Relaxed structures from a DFT study of the aqueous oxidation of the Si-Si bond of Si(SiH3)2F-SiH3 (a cluster model of silicon) by H2O2; 3 further explicit waters, multistep oxidation

They can include metastable forms and fragments. Learned potentials proposed many of the starting structures.

The reactants' complex (1 F, 17 H, 5 O and 4 Si atoms, singlet), relaxed in B3LYP-D4 in a continuum of water:
27
pbc="F F F"
F -3.463 1.036 -1.392
Si -1.867 0.606 -1.133
Si -1.526 0.973 1.166
Si -1.793 -1.672 -1.737
Si -0.629 2.011 -2.558
O 0.778 0.112 -0.742
O 1.456 -1.148 -0.879
O 0.88 -2.237 1.553
O 2.045 -0.112 2.934
O 2.477 1.468 0.757
H -0.447 1.961 1.411
H -1.184 -0.293 1.863
H -2.78 1.503 1.771
H -3.165 -2.088 -2.142
H -1.371 -2.527 -0.6
H -0.883 -1.911 -2.885
H -1.555 2.945 -3.26
H 0.351 2.829 -1.8
H 0.094 1.225 -3.59
H 1.436 0.672 -0.228
H 1.239 -1.604 -0.024
H 1.228 -3.127 1.725
H -0.081 -2.31 1.672
H 1.381 0.282 3.521
H 1.596 -0.886 2.524
H 2.381 0.938 1.59
H 3.401 1.354 0.485

The products' complex (1 F, 17 H, 5 O and 4 Si atoms, singlet), relaxed in B3LYP-D4 in a continuum of water:
27
pbc="F F F"
F -3.288 1.205 -1.194
Si -1.684 1 -0.859
Si -0.949 3.108 -0.118
Si -0.763 0.118 -2.839
Si -1.613 -1.601 0.987
O 1.114 0.727 -0.442
O -1.679 -0.076 0.375
O 1.45 0.615 2.246
O 2.242 -2.01 2.089
O 2.031 -1.867 -0.647
H -2.089 4.063 -0.041
H -0.336 3.005 1.231
H 0.052 3.663 -1.064
H -0.214 -1.24 -2.601
H -1.807 0.017 -3.896
H 0.32 1 -3.345
H -2.993 -2.111 1.172
H -0.924 -1.553 2.295
H -0.879 -2.493 0.059
H 1.241 0.772 0.543
H 1.308 -2.405 -1.003
H 0.593 0.677 2.695
H 1.702 -0.341 2.299
H 2.153 -2.069 1.104
H 1.747 1.358 -0.815
H 1.576 -2.621 2.439
H 1.688 -0.94 -0.671

An intermediate (1 F, 17 H, 5 O and 4 Si atoms, singlet), relaxed in B3LYP-D4 in a continuum of water:
27
pbc="F F F"
F 2.576 -0.151 1.811
Si 1.395 0.446 0.606
Si -0.344 -0.18 2.063
Si 2.288 2.619 0.729
Si 2.274 -1.094 -0.951
O 0.179 0.979 -0.807
O -0.648 2.107 -0.404
O -1.064 -2.962 -0.646
O -1.556 -0.596 -1.627
O -3.775 0.25 -0.565
H -1.709 0.256 1.661
H -0.101 0.33 3.442
H -0.389 -1.671 2.169
H 3.766 2.562 0.92
H 1.747 3.378 1.894
H 2.037 3.445 -0.485
H 3.684 -0.725 -1.263
H 2.308 -2.461 -0.359
H 1.549 -1.19 -2.248
H -0.793 0.07 -1.286
H -0.409 2.776 -1.068
H -0.39 -3.451 -1.145
H -0.72 -2.917 0.261
H -2.435 -0.292 -1.221
H -1.352 -1.516 -1.252
H -4.504 -0.389 -0.613
H -3.616 0.377 0.385
